Relaxed surfaces of Li3Ti2V3O10 (P-1)

Miller indices refer to the conventional cell with roughly a = 5.1 Å, b = 5.2 Å, c = 7.8 Å, alpha = 73.6°, beta = 73.3°, gamma = 77.4°. A slab's termination, or an adsorbate's site, needn't be the most stable one. Unless it was free, the lattice is the bulk crystal's, which may come from another functional.

A (11-2) slab with H2O added as an adsorbate (2 H, 24 Li, 81 O, 16 Ti and 24 V atoms), relaxed in r2SCAN+U with the first 36 atoms held:
147
Lattice="0.2691 12.9223 0 -12.9323 0 0 0 0 21.7849" pbc="T T F"
O -9.293 3.084 5.831
O -2.825 3.085 5.828
O -10.933 7.382 5.856
O -4.466 7.38 5.859
Li -10.482 4.581 5.974
Li -4.022 4.572 5.965
O -8.252 12.42 5.973
O -1.787 12.421 5.974
O -12.389 4.455 6.145
O -5.924 4.455 6.144
Li -12.669 6.332 6.337
Li -6.214 6.331 6.344
V -9.145 1.309 6.393
V -2.678 1.31 6.393
O -7.161 1.786 6.411
O -0.694 1.785 6.413
Ti -7.532 3.76 6.45
Ti -1.066 3.764 6.449
Li -8.958 7.566 6.37
Li -2.495 7.555 6.37
Ti -11.609 8.863 6.429
Ti -5.142 8.861 6.428
O -11.958 10.952 6.398
O -5.492 10.955 6.397
V -6.333 12.874 6.386
V 0.134 12.877 6.387
O -11.056 0.421 6.519
O -4.589 0.422 6.519
V -9.921 11.514 6.46
V -3.455 11.514 6.46
O -8.396 5.593 6.644
O -1.931 5.59 6.642
O -6.885 8.211 6.643
O -0.417 8.209 6.643
O -9.668 9.643 6.592
O -3.207 9.642 6.592
O -9.234 1.286 8.303
O -2.767 1.285 8.305
O -7.699 3.796 8.308
O -1.233 3.796 8.307
O -11.496 9.016 8.344
O -5.031 9.016 8.344
O -10.223 11.526 8.45
O -3.757 11.525 8.449
O -12.623 12.805 8.366
O -6.159 12.805 8.365
Li -7.209 1.815 8.478
Li -0.74 1.815 8.479
Li -12.109 4.381 8.471
Li -5.647 4.379 8.474
Ti -8.484 5.613 8.478
Ti -2.015 5.613 8.477
V -12.206 10.894 8.518
V -5.741 10.893 8.519
Ti -10.961 0.566 8.566
Ti -4.497 0.565 8.564
O -8.906 7.557 8.647
O -2.44 7.556 8.644
V -6.943 8.182 8.561
V -0.476 8.182 8.56
V -9.51 9.555 8.573
V -3.045 9.555 8.571
O -7.608 10.048 8.739
O -1.141 10.048 8.737
O -6.534 6.267 8.772
O -0.067 6.266 8.772
O -11.715 2.344 8.857
O -5.248 2.342 8.856
Li -9.535 3.064 8.891
Li -3.077 3.065 8.875
O -10.178 4.877 8.868
O -3.711 4.878 8.862
Li -6.538 12.707 10.347
O -11.017 0.51 10.445
O -4.55 0.51 10.445
O -12.299 10.908 10.443
O -5.838 10.913 10.442
Li -0.044 12.71 10.363
O -9.467 9.517 10.547
O -3.001 9.518 10.545
O -8.404 5.733 10.582
O -1.939 5.734 10.579
Ti -11.765 2.275 10.732
Ti -5.309 2.265 10.734
V -6.497 6.227 10.736
V -0.03 6.228 10.736
O -7.105 8.221 10.684
O -0.64 8.222 10.681
Li -9.072 1.075 10.826
Li -2.593 1.056 10.793
V -10.274 4.873 10.793
V -3.809 4.882 10.783
V -9.074 7.612 10.768
V -2.608 7.613 10.766
O -9.858 2.979 10.946
O -3.389 2.98 10.929
O -12.258 4.25 10.86
O -5.787 4.248 10.853
Ti -7.515 10.163 10.879
Ti -1.048 10.164 10.873
Li -10.377 11.376 10.864
Li -3.921 11.371 10.879
O -7.039 1.546 10.996
O -0.564 1.547 11.003
O -10.986 6.763 10.977
O -4.52 6.764 10.978
O -8.303 11.986 10.995
O -1.83 11.987 10.991
O -6.365 6.124 12.714
O 0.095 6.131 12.714
O -9.145 7.591 12.687
O -2.678 7.591 12.684
O -7.551 10.233 12.707
O -1.082 10.234 12.703
O -2.678 1.071 12.85
O -11.706 2.419 12.795
O -5.224 2.415 12.785
V -12.578 4.263 12.845
V -6.103 4.254 12.836
Ti -8.497 12.058 12.842
Ti -2.029 12.056 12.837
O -9.147 1.066 12.864
V -7.141 1.526 12.905
V -0.675 1.525 12.91
V -3.22 2.912 12.906
O -10.543 4.832 12.932
O -4.065 4.817 12.927
Ti -10.892 6.905 12.886
Ti -4.42 6.894 12.89
V -9.737 2.921 12.985
Li -7.055 8.145 12.997
Li -0.594 8.15 12.995
Li -9.895 9.427 13.054
Li -3.442 9.422 13.055
O -10.104 11.328 13.139
O -3.639 11.323 13.113
O -1.31 3.335 13.323
O -7.745 3.326 13.365
Li -12.039 11.274 13.352
Li -5.555 11.315 13.378
O -11.57 8.374 13.503
O -5.1 8.357 13.517
O -6.809 12.721 13.621
O -0.334 12.713 13.6
O -9.851 2.696 15.136
H -9.98 1.744 15.242
H -8.938 2.867 15.404

A (11-2) slab with H2O added as an adsorbate (2 H, 24 Li, 81 O, 16 Ti and 24 V atoms), relaxed in r2SCAN+U with the first 36 atoms held:
147
Lattice="0.2691 12.9223 0 -12.9323 0 0 0 0 21.7849" pbc="T T F"
O -9.293 3.084 5.831
O -2.825 3.085 5.828
O -10.933 7.382 5.856
O -4.466 7.38 5.859
Li -10.482 4.581 5.974
Li -4.022 4.572 5.965
O -8.252 12.42 5.973
O -1.787 12.421 5.974
O -12.389 4.455 6.145
O -5.924 4.455 6.144
Li -12.669 6.332 6.337
Li -6.214 6.331 6.344
V -9.145 1.309 6.393
V -2.678 1.31 6.393
O -7.161 1.786 6.411
O -0.694 1.785 6.413
Ti -7.532 3.76 6.45
Ti -1.066 3.764 6.449
Li -8.958 7.566 6.37
Li -2.495 7.555 6.37
Ti -11.609 8.863 6.429
Ti -5.142 8.861 6.428
O -11.958 10.952 6.398
O -5.492 10.955 6.397
V -6.333 12.874 6.386
V 0.134 12.877 6.387
O -11.056 0.421 6.519
O -4.589 0.422 6.519
V -9.921 11.514 6.46
V -3.455 11.514 6.46
O -8.396 5.593 6.644
O -1.931 5.59 6.642
O -6.885 8.211 6.643
O -0.417 8.209 6.643
O -9.668 9.643 6.592
O -3.207 9.642 6.592
O -9.233 1.287 8.304
O -2.764 1.288 8.303
O -7.699 3.797 8.307
O -1.231 3.798 8.307
O -11.499 9.016 8.345
O -5.034 9.013 8.342
O -10.227 11.527 8.448
O -3.757 11.526 8.445
O -12.627 12.805 8.364
O -6.157 12.809 8.366
Li -7.202 1.819 8.476
Li -0.743 1.815 8.48
Li -12.102 4.384 8.477
Li -5.648 4.385 8.477
Ti -8.491 5.616 8.48
Ti -2.008 5.611 8.481
V -12.207 10.896 8.516
V -5.738 10.896 8.509
Ti -10.965 0.573 8.556
Ti -4.494 0.569 8.563
O -8.91 7.557 8.65
O -2.439 7.555 8.642
V -6.946 8.178 8.562
V -0.476 8.18 8.562
V -9.518 9.555 8.577
V -3.053 9.552 8.568
O -7.611 10.047 8.736
O -1.147 10.047 8.733
O -11.72 2.345 8.848
O -6.535 6.267 8.777
O -0.063 6.268 8.79
O -5.239 2.348 8.854
Li -9.531 3.071 8.892
Li -3.08 3.069 8.872
O -10.175 4.882 8.879
O -3.705 4.885 8.867
O -11.019 0.509 10.435
O -4.546 0.513 10.442
O -12.308 10.912 10.44
O -5.822 10.905 10.431
Li -6.493 12.711 10.359
Li -0.046 12.712 10.358
O -3.016 9.518 10.536
O -8.403 5.742 10.596
O -1.93 5.739 10.591
O -9.473 9.522 10.553
Ti -11.773 2.268 10.727
Ti -5.298 2.273 10.733
V -6.499 6.229 10.739
O -7.11 8.221 10.685
O -0.65 8.225 10.68
Li -9.046 1.049 10.761
Li -2.584 1.067 10.783
V -10.276 4.893 10.818
V -3.801 4.888 10.789
V -0.013 6.234 10.754
V -9.085 7.606 10.787
V -2.614 7.613 10.754
Ti -7.507 10.172 10.848
Ti -1.066 10.179 10.849
O -9.851 2.966 10.901
O -3.376 2.986 10.927
O -12.253 4.256 10.873
O -5.78 4.253 10.854
Li -10.389 11.427 10.862
Li -3.926 11.38 10.877
O -7.017 1.549 10.997
O -0.567 1.548 10.989
O -10.983 6.756 11.006
O -4.524 6.768 10.976
O -8.272 11.992 10.962
O -1.836 11.997 10.97
O -6.36 6.127 12.726
O -2.679 7.599 12.676
O -9.189 7.661 12.695
O -7.575 10.225 12.682
O -1.157 10.222 12.679
O -9.108 1.053 12.824
O -2.661 1.08 12.847
O -11.692 2.389 12.773
O -5.207 2.423 12.787
V -6.088 4.256 12.838
O -12.778 6.149 12.769
Li -9.826 9.533 12.789
Ti -8.481 12.059 12.814
Ti -2.041 12.064 12.819
V -7.099 1.512 12.913
V -0.642 1.497 12.908
V -9.653 2.873 12.871
V -3.183 2.923 12.901
V -12.532 4.248 12.852
O -10.484 4.705 12.902
O -4.052 4.824 12.92
Ti -4.426 6.913 12.883
Ti -11 7.122 12.941
Li -0.709 8.233 12.928
Li -7.052 8.206 12.956
Li -3.427 9.45 13
O -3.659 11.344 13.089
O -10.108 11.375 13.05
O -11.65 8.67 13.247
O -7.75 3.322 13.319
O -1.271 3.327 13.317
Li -12.045 11.149 13.317
Li -5.547 11.295 13.392
O -5.105 8.388 13.481
O -6.784 12.706 13.602
O -0.331 12.672 13.565
H -10.226 5.454 14.298
O -10.458 6.273 14.844
H -9.625 6.658 15.138

A (11-2) slab with H2O added as an adsorbate (2 H, 24 Li, 81 O, 16 Ti and 24 V atoms), relaxed in r2SCAN+U with the first 36 atoms held:
147
Lattice="0.2691 12.9223 0 -12.9323 0 0 0 0 21.7849" pbc="T T F"
O -9.293 3.084 5.831
O -2.825 3.085 5.828
O -10.933 7.382 5.856
O -4.466 7.38 5.859
Li -10.482 4.581 5.974
Li -4.022 4.572 5.965
O -8.252 12.42 5.973
O -1.787 12.421 5.974
O -12.389 4.455 6.145
O -5.924 4.455 6.144
Li -12.669 6.332 6.337
Li -6.214 6.331 6.344
V -9.145 1.309 6.393
V -2.678 1.31 6.393
O -7.161 1.786 6.411
O -0.694 1.785 6.413
Ti -7.532 3.76 6.45
Ti -1.066 3.764 6.449
Li -8.958 7.566 6.37
Li -2.495 7.555 6.37
Ti -11.609 8.863 6.429
Ti -5.142 8.861 6.428
O -11.958 10.952 6.398
O -5.492 10.955 6.397
V -6.333 12.874 6.386
V 0.134 12.877 6.387
O -11.056 0.421 6.519
O -4.589 0.422 6.519
V -9.921 11.514 6.46
V -3.455 11.514 6.46
O -8.396 5.593 6.644
O -1.931 5.59 6.642
O -6.885 8.211 6.643
O -0.417 8.209 6.643
O -9.668 9.643 6.592
O -3.207 9.642 6.592
O -9.234 1.286 8.303
O -2.767 1.285 8.304
O -7.699 3.796 8.308
O -1.233 3.796 8.306
O -11.496 9.016 8.344
O -5.031 9.016 8.344
O -10.223 11.526 8.45
O -3.757 11.526 8.448
O -12.623 12.805 8.366
O -6.159 12.805 8.365
Li -7.208 1.815 8.477
Li -0.74 1.815 8.478
Li -12.109 4.381 8.469
Li -5.647 4.379 8.473
Ti -8.483 5.613 8.478
Ti -2.015 5.613 8.476
V -12.206 10.894 8.518
V -5.74 10.893 8.518
Ti -10.961 0.566 8.566
Ti -4.496 0.565 8.564
O -8.906 7.557 8.648
O -2.439 7.557 8.644
V -6.942 8.182 8.562
V -0.476 8.182 8.56
V -9.51 9.554 8.573
V -3.045 9.555 8.572
O -7.608 10.048 8.739
O -1.141 10.048 8.737
O -6.534 6.267 8.772
O -0.067 6.266 8.771
O -11.716 2.344 8.856
O -5.248 2.343 8.856
Li -9.534 3.064 8.891
Li -3.077 3.066 8.874
O -10.177 4.877 8.868
O -3.711 4.879 8.862
Li -6.54 12.708 10.346
O -11.018 0.51 10.445
O -4.549 0.511 10.445
O -12.298 10.907 10.442
O -5.838 10.913 10.441
Li -0.04 12.71 10.365
O -9.466 9.517 10.547
O -3.001 9.517 10.545
O -8.404 5.733 10.582
O -1.938 5.734 10.579
Ti -11.766 2.276 10.731
Ti -5.308 2.265 10.734
V -6.497 6.226 10.736
V -0.029 6.228 10.735
O -7.104 8.221 10.684
O -0.639 8.221 10.68
Li -9.074 1.077 10.825
Li -2.592 1.054 10.79
V -10.273 4.873 10.793
V -3.809 4.883 10.782
V -9.073 7.612 10.768
V -2.607 7.613 10.765
O -9.86 2.978 10.944
O -3.388 2.981 10.928
O -5.786 4.249 10.855
O -12.258 4.25 10.859
Ti -7.514 10.163 10.878
Ti -1.047 10.164 10.874
Li -10.376 11.376 10.861
Li -3.922 11.372 10.881
O -7.038 1.547 10.995
O -0.564 1.547 11.004
O -10.984 6.763 10.977
O -4.52 6.764 10.978
O -8.303 11.985 10.995
O -1.829 11.987 10.991
O -6.364 6.123 12.715
O 0.096 6.131 12.714
O -9.144 7.592 12.687
O -2.676 7.59 12.683
O -7.547 10.233 12.706
O -1.083 10.233 12.703
O -2.676 1.071 12.848
O -11.706 2.419 12.795
O -5.221 2.415 12.783
V -12.577 4.264 12.843
V -6.098 4.254 12.839
Ti -8.495 12.057 12.842
Ti -2.028 12.056 12.837
O -9.144 1.067 12.864
V -7.135 1.525 12.904
V -0.672 1.524 12.91
V -3.216 2.912 12.904
O -10.54 4.828 12.928
O -4.063 4.817 12.926
Ti -10.891 6.904 12.886
Ti -4.419 6.896 12.889
V -9.742 2.916 12.983
Li -7.053 8.148 12.995
Li -0.594 8.148 12.997
Li -3.438 9.423 13.049
Li -9.897 9.425 13.056
O -10.1 11.327 13.139
O -3.639 11.324 13.112
O -1.308 3.335 13.322
O -7.737 3.324 13.376
Li -12.034 11.28 13.363
Li -5.555 11.311 13.382
O -11.569 8.372 13.505
O -5.098 8.359 13.514
O -6.807 12.721 13.621
O -0.334 12.714 13.601
O -9.771 2.749 15.144
H -9.821 1.799 15.304
H -8.841 2.989 15.282

A (11-2) slab (24 Li, 80 O, 16 Ti and 24 V atoms), relaxed in r2SCAN+U with the first 36 atoms held:
144
Lattice="0.2691 12.9223 0 -12.9323 0 0 0 0 21.7849" pbc="T T F"
O -9.293 3.084 5.831
O -2.825 3.085 5.828
O -10.933 7.382 5.856
O -4.466 7.38 5.859
Li -10.482 4.581 5.974
Li -4.022 4.572 5.965
O -8.252 12.42 5.973
O -1.787 12.421 5.974
O -12.389 4.455 6.145
O -5.924 4.455 6.144
Li -12.669 6.332 6.337
Li -6.214 6.331 6.344
V -9.145 1.309 6.393
V -2.678 1.31 6.393
O -7.161 1.786 6.411
O -0.694 1.785 6.413
Ti -7.532 3.76 6.45
Ti -1.066 3.764 6.449
Li -8.958 7.566 6.37
Li -2.495 7.555 6.37
Ti -11.609 8.863 6.429
Ti -5.142 8.861 6.428
O -11.958 10.952 6.398
O -5.492 10.955 6.397
V -6.333 12.874 6.386
V 0.134 12.877 6.387
O -11.056 0.421 6.519
O -4.589 0.422 6.519
V -9.921 11.514 6.46
V -3.455 11.514 6.46
O -8.396 5.593 6.644
O -1.931 5.59 6.642
O -6.885 8.211 6.643
O -0.417 8.209 6.643
O -9.668 9.643 6.592
O -3.207 9.642 6.592
O -9.234 1.285 8.304
O -2.768 1.286 8.305
O -7.7 3.796 8.307
O -1.233 3.796 8.307
O -11.497 9.016 8.344
O -5.031 9.016 8.344
O -10.224 11.526 8.448
O -3.757 11.526 8.448
O -12.624 12.805 8.366
O -6.158 12.805 8.366
Li -7.207 1.813 8.477
Li -0.741 1.815 8.476
Li -12.114 4.38 8.476
Li -5.647 4.38 8.476
Ti -8.483 5.614 8.477
Ti -2.016 5.613 8.477
V -12.207 10.893 8.519
V -5.74 10.894 8.518
Ti -10.962 0.564 8.566
Ti -4.496 0.564 8.566
O -8.905 7.557 8.646
O -2.44 7.556 8.644
V -6.942 8.183 8.561
V -0.476 8.182 8.56
V -9.511 9.556 8.573
V -3.045 9.555 8.572
O -7.608 10.049 8.738
O -1.142 10.048 8.737
O -6.533 6.267 8.772
O -0.067 6.267 8.772
O -11.715 2.343 8.857
O -5.249 2.343 8.858
Li -9.542 3.066 8.876
Li -3.076 3.065 8.876
O -10.178 4.879 8.862
O -3.711 4.878 8.863
O -11.018 0.51 10.446
O -4.552 0.51 10.447
O -12.302 10.906 10.441
O -5.835 10.907 10.441
Li -6.514 12.706 10.363
Li -0.05 12.707 10.363
O -9.467 9.518 10.546
O -3.001 9.516 10.545
O -8.405 5.734 10.58
O -1.939 5.733 10.579
Ti -11.775 2.268 10.734
Ti -5.309 2.267 10.735
V -6.497 6.228 10.736
V -0.03 6.228 10.737
O -7.104 8.222 10.682
O -0.639 8.221 10.681
Li -9.062 1.054 10.797
Li -2.596 1.056 10.797
V -10.277 4.884 10.784
V -3.81 4.883 10.784
V -9.073 7.614 10.766
V -2.607 7.613 10.765
O -9.855 2.981 10.93
O -3.389 2.98 10.93
O -12.255 4.25 10.852
O -5.788 4.25 10.853
Ti -7.514 10.164 10.877
Ti -1.049 10.163 10.877
Li -10.388 11.366 10.889
Li -3.922 11.368 10.888
O -7.033 1.545 11.002
O -0.567 1.546 11.002
O -10.986 6.766 10.976
O -4.52 6.765 10.976
O -8.295 11.988 10.994
O -1.83 11.987 10.993
O -6.363 6.128 12.714
O 0.102 6.128 12.714
O -9.141 7.591 12.683
O -2.673 7.589 12.683
O -7.554 10.232 12.706
O -1.092 10.231 12.704
O -11.693 2.422 12.79
O -5.226 2.422 12.79
V -12.569 4.259 12.837
V -6.102 4.259 12.837
Ti -8.493 12.056 12.841
Ti -2.029 12.056 12.839
O -9.14 1.075 12.851
O -2.673 1.075 12.85
V -7.131 1.523 12.915
V -0.664 1.523 12.915
V -9.68 2.915 12.907
V -3.213 2.915 12.907
O -10.531 4.82 12.922
O -4.063 4.819 12.923
Ti -10.886 6.902 12.888
Ti -4.418 6.9 12.888
Li -0.594 8.144 12.999
Li -7.053 8.15 12.999
Li -9.893 9.425 13.056
Li -3.428 9.426 13.053
O -10.105 11.326 13.114
O -3.641 11.326 13.11
O -7.768 3.337 13.317
O -1.302 3.336 13.317
Li -12.016 11.302 13.397
Li -5.554 11.301 13.391
O -11.564 8.368 13.507
O -5.096 8.366 13.507
O -6.802 12.715 13.605
O -0.336 12.713 13.603
